Relaxed structures: Fm-3m SnTe(111) on P63/mmc WSe2(0001)

4 cells of SnTe(111) on 7 of WSe2(0001), with [1-10] along [5-4-10]; the film is strained by −2.6% and −2.6% in the plane and +3.1% along its normal. The learned potential PET-MAD placed the film on the substrate, for up to three pairs of terminations. DFT then relaxed up to 6 Å on each side of the interface, with the rest of the substrate held and the rest of the film rigid, and the same atoms of each slab alone.

The interface (56 Se, 28 Sn, 28 Te and 28 W atoms), relaxed in r2SCAN+rVV10:
140
Lattice="-1.6497 8.5719 0 -6.5986 -5.7146 0 0 0 67.2" pbc="T T F"
Se -6.592 -1.912 7.684
Se -3.293 -1.912 7.684
Se -4.942 0.946 7.684
Se -1.643 0.946 7.684
Se -6.592 3.803 7.684
Se -3.293 3.803 7.684
Se -1.643 6.66 7.684
W -6.595 -3.817 9.347
W -4.945 -0.959 9.347
W -1.646 -0.959 9.347
W -6.595 1.898 9.347
W -3.296 1.898 9.347
W -4.945 4.755 9.347
W -1.646 4.755 9.347
Se -6.595 -1.912 11.008
Se -3.296 -1.912 11.008
Se -4.945 0.945 11.008
Se -1.646 0.945 11.008
Se -6.595 3.803 11.008
Se -3.296 3.803 11.008
Se -1.646 6.66 11.008
Se -6.599 -3.81 14.324
Se -4.949 -0.952 14.324
Se -1.65 -0.952 14.324
Se -6.599 1.905 14.324
Se -3.299 1.905 14.324
Se -4.949 4.762 14.324
Se -1.65 4.762 14.324
W -6.599 -1.905 15.99
W -3.299 -1.905 15.99
W -4.949 0.952 15.99
W -1.65 0.952 15.99
W -6.599 3.81 15.99
W -3.299 3.81 15.99
W -1.65 6.667 15.99
Se -6.599 -3.81 17.656
Se -4.949 -0.952 17.656
Se -1.65 -0.952 17.656
Se -6.599 1.905 17.656
Se -3.299 1.905 17.656
Se -4.949 4.762 17.656
Se -1.65 4.762 17.656
Se -6.599 -1.905 20.865
Se -3.299 -1.905 20.865
Se -4.949 0.952 20.865
Se -1.65 0.952 20.865
Se -6.599 3.81 20.865
Se -3.299 3.81 20.865
Se -1.65 6.667 20.865
W -6.599 -3.81 22.532
W -4.949 -0.952 22.532
W -1.65 -0.952 22.532
W -6.599 1.905 22.532
W -3.299 1.905 22.532
W -4.949 4.762 22.532
W -1.65 4.762 22.532
Se -6.599 -1.905 24.198
Se -3.299 -1.905 24.198
Se -4.949 0.952 24.198
Se -1.65 0.952 24.198
Se -6.599 3.81 24.198
Se -3.299 3.81 24.198
Se -1.65 6.667 24.198
Se -6.586 -3.823 27.486
Se -4.928 -0.958 27.486
Se -1.635 -0.956 27.496
Se -6.586 1.897 27.488
Se -3.287 1.902 27.492
Se -4.938 4.76 27.489
Se -1.63 4.759 27.486
W -6.573 -1.918 29.146
W -3.287 -1.91 29.161
W -4.942 0.942 29.155
W -1.636 0.951 29.161
W -6.588 3.797 29.155
W -3.285 3.813 29.152
W -1.631 6.662 29.16
Se -6.581 -3.814 30.829
Se -4.937 -0.96 30.83
Se -1.636 -0.956 30.827
Se -6.584 1.899 30.834
Se -3.298 1.911 30.811
Se -1.617 4.749 30.807
Se -4.94 4.755 30.822
Sn -2.054 1.074 33.793
Sn -2.989 5.41 33.815
Te -4.559 0.606 35.199
Te -1.13 3.527 35.161
Te -1.92 7.77 35.234
Te -5.448 4.883 35.264
Sn -2.921 -1.273 36.95
Sn -3.742 3.002 36.928
Sn -6.191 -4.123 37.322
Sn -7.01 0.152 37.311
Te -5.305 -1.742 39.01
Te -6.135 2.546 38.993
Te -2.862 5.385 39.036
Te -2.049 1.1 39.052
Sn -4.506 0.628 40.884
Sn -1.207 3.486 40.884
Sn -5.331 4.914 40.884
Sn -2.032 7.772 40.884
Te -6.156 -4.134 42.771
Te -2.857 -1.276 42.771
Te -6.981 0.152 42.771
Te -3.682 3.01 42.771
Sn -5.331 -1.753 44.657
Sn -2.032 1.105 44.657
Sn -6.156 2.533 44.657
Sn -2.857 5.391 44.657
Te -4.506 0.628 46.544
Te -1.207 3.486 46.544
Te -5.331 4.914 46.544
Te -2.032 7.772 46.544
Sn -6.156 -4.134 48.431
Sn -2.857 -1.276 48.431
Sn -6.981 0.152 48.431
Sn -3.682 3.01 48.431
Te -5.331 -1.753 50.317
Te -2.032 1.105 50.317
Te -6.156 2.533 50.317
Te -2.857 5.391 50.317
Sn -4.506 0.628 52.204
Sn -1.207 3.486 52.204
Sn -5.331 4.914 52.204
Sn -2.032 7.772 52.204
Te -6.157 -4.133 54.143
Te -2.883 -1.28 54.05
Te -6.981 0.153 54.143
Te -3.708 3.006 54.05
Sn -5.291 -1.747 55.829
Sn -6.116 2.539 55.829
Sn -1.991 1.123 56.166
Sn -2.816 5.409 56.166
Te -1.222 3.491 57.879
Te -2.046 7.777 57.879
Te -4.531 0.629 57.981
Te -5.356 4.915 57.981
Sn -2.792 -1.257 59.467
Sn -3.617 3.028 59.467

The strained slab of Fm-3m SnTe(111) alone (28 Sn and 28 Te atoms), relaxed in r2SCAN+rVV10:
56
Lattice="-1.6497 8.5719 0 -6.5986 -5.7146 0 0 0 40.32" pbc="T T F"
Sn -2.138 1.103 7.35
Sn -2.963 5.389 7.35
Te -1.167 3.508 8.777
Te -1.992 7.794 8.777
Te -4.575 0.602 8.857
Te -5.4 4.887 8.857
Sn -2.919 -1.283 10.553
Sn -3.743 3.003 10.553
Sn -6.199 -4.127 10.927
Sn -7.023 0.159 10.927
Te -5.319 -1.735 12.598
Te -6.144 2.551 12.598
Te -2.054 1.099 12.659
Te -2.878 5.385 12.659
Sn -4.518 0.631 14.498
Sn -1.219 3.488 14.498
Sn -5.343 4.916 14.498
Sn -2.044 7.774 14.498
Te -6.168 -4.132 16.384
Te -2.868 -1.274 16.384
Te -6.993 0.154 16.384
Te -3.693 3.012 16.384
Sn -5.343 -1.751 18.271
Sn -2.044 1.107 18.271
Sn -6.168 2.535 18.271
Sn -2.868 5.393 18.271
Te -4.518 0.631 20.158
Te -1.219 3.488 20.158
Te -5.343 4.916 20.158
Te -2.044 7.774 20.158
Sn -6.168 -4.132 22.044
Sn -2.868 -1.274 22.044
Sn -6.993 0.154 22.044
Sn -3.693 3.012 22.044
Te -5.343 -1.751 23.931
Te -2.044 1.107 23.931
Te -6.168 2.535 23.931
Te -2.868 5.393 23.931
Sn -4.518 0.631 25.818
Sn -1.219 3.488 25.818
Sn -5.343 4.916 25.818
Sn -2.044 7.774 25.818
Te -2.895 -1.278 27.664
Te -3.72 3.008 27.664
Te -6.168 -4.131 27.756
Te -6.993 0.155 27.756
Sn -5.303 -1.745 29.443
Sn -6.128 2.541 29.443
Sn -2.002 1.125 29.78
Sn -2.827 5.411 29.78
Te -1.233 3.493 31.493
Te -2.058 7.779 31.493
Te -4.543 0.631 31.595
Te -5.368 4.917 31.595
Sn -2.804 -1.255 33.08
Sn -3.629 3.03 33.08
